Relaxed surfaces of VRh (Pm-3m)

Miller indices refer to the conventional cell with roughly a = 3.0 Å. A slab's termination, or an adsorbate's site, needn't be the most stable one. Unless it was free, the lattice is the bulk crystal's, which may come from another functional.

A (110) slab (7 Rh and 7 V atoms, net moment 11.6 μB), relaxed in r2SCAN with the first 6 atoms held:
14
Lattice="3.0311 0 0 0 4.2866 0 0 0 27.4199" pbc="T T F"
V 0 0 11.567
Rh 1.516 2.143 11.567
Rh 1.516 0 13.71
V 0 2.143 13.71
V 0 0 15.853
Rh 1.516 2.143 15.853
Rh 1.516 2.143 7.181
V 0 0 7.358
V 0 2.143 9.164
Rh 1.516 0 9.623
Rh 1.516 0 17.797
V 0 2.143 18.256
V 0 0 20.062
Rh 1.516 2.143 20.239

A (111) slab (14 Rh and 14 V atoms, net moment 12.6 μB), relaxed in r2SCAN with the first 10 atoms held:
28
Lattice="4.2866 0 0 0 7.4247 0 0 0 26.8101" pbc="T T F"
V 2.143 1.237 11.655
V 0 4.95 11.655
Rh 0 0 12.53
Rh 2.143 3.712 12.53
V 0 2.475 13.405
V 2.143 6.187 13.405
Rh 2.143 1.237 14.28
Rh 0 4.95 14.28
V 0 0 15.155
V 2.143 3.712 15.155
Rh 0 6.799 7.661
V 2.143 5.634 8.17
V 0 1.95 8.51
Rh 2.143 0.692 8.864
Rh 0 4.574 9.218
V 2.143 3.173 9.68
V 0 7.301 10.066
Rh 2.143 5.787 10.664
Rh 0 2.527 11.01
Rh 0 2.423 15.8
Rh 2.143 6.587 16.146
V 0 5.074 16.744
V 2.143 1.777 17.13
Rh 0 0.375 17.592
Rh 2.143 4.257 17.946
V 0 2.999 18.3
V 2.143 6.74 18.64
Rh 0 5.576 19.149

A (210) slab (16 Rh and 16 V atoms, net moment 14.6 μB), relaxed in r2SCAN with the first 10 atoms held:
32
Lattice="6.0622 0 0 3.0311 6.7778 0 0 0 25.4044" pbc="T T F"
Rh 1.516 2.033 11.347
Rh 4.547 2.033 11.347
V 0 0 12.024
V 3.031 0 12.024
Rh 4.547 4.744 12.702
Rh 7.578 4.744 12.702
V 3.031 2.711 13.38
V 6.062 2.711 13.38
Rh 1.516 0.678 14.058
Rh 4.547 0.678 14.058
Rh 4.547 0.494 7.686
Rh 1.516 3.324 8.243
Rh 4.547 3.362 8.156
V 3.029 5.286 8.368
V 6.064 5.286 8.368
V 3.026 1.62 9.245
V 6.067 1.62 9.245
Rh 4.547 6.363 10.029
Rh 7.578 6.264 10.161
V 3.054 4.075 10.366
V 6.039 4.075 10.366
V 3.008 5.414 15.038
V 6.085 5.414 15.038
Rh 4.547 3.225 15.244
Rh 1.516 3.126 15.375
V 3.026 1.091 16.159
V 6.067 1.091 16.159
V 3.033 4.203 17.037
V 6.06 4.203 17.037
Rh 7.578 6.127 17.249
Rh 4.547 6.165 17.161
Rh 4.547 2.217 17.718

A (211) slab (9 Rh and 9 V atoms, net moment 2.5 μB), relaxed in r2SCAN with the first 6 atoms held:
18
Lattice="4.2866 0 0 0 5.25 0 0 0 24.4596" pbc="T T F"
V 2.143 0 10.992
Rh 2.143 2.625 10.992
Rh 0 0.875 12.23
V 0 3.5 12.23
V 2.143 1.75 13.467
Rh 2.143 4.375 13.467
Rh 0 2.242 7.426
V 0 4.818 7.381
V 2.143 3.412 8.285
Rh 2.143 0.742 8.706
V 0 1.917 9.656
Rh 0 4.528 9.888
Rh 0 2.472 14.572
V 0 5.083 14.804
Rh 2.143 1.008 15.754
V 2.143 3.588 16.175
Rh 0 4.758 17.034
V 0 2.182 17.079

A (221) slab (11 Rh and 11 V atoms, net moment 17.3 μB), relaxed in r2SCAN with the first 8 atoms held:
22
Lattice="4.2866 0 0 2.1433 6.4299 0 0 0 25.1689" pbc="T T F"
V 4.287 4.287 10.816
Rh 2.143 5.716 11.321
V 2.143 0.714 11.827
Rh 4.287 2.143 12.332
V 2.143 3.572 12.837
Rh 4.287 5.001 13.342
V 0 0 13.847
Rh 2.143 1.429 14.353
Rh 4.287 0.694 7.538
V 2.143 2.222 7.744
Rh 4.287 3.718 8.534
V 2.143 4.979 8.615
Rh 2.143 0.049 9.456
V 4.287 1.493 9.641
Rh 2.143 2.763 10.412
V 4.287 2.875 14.809
Rh 2.143 4.257 15.247
V 4.287 5.786 16.145
Rh 4.287 0.715 16.166
V 2.143 2.087 17.017
Rh 4.287 3.499 17.065
V 2.143 5.074 17.763
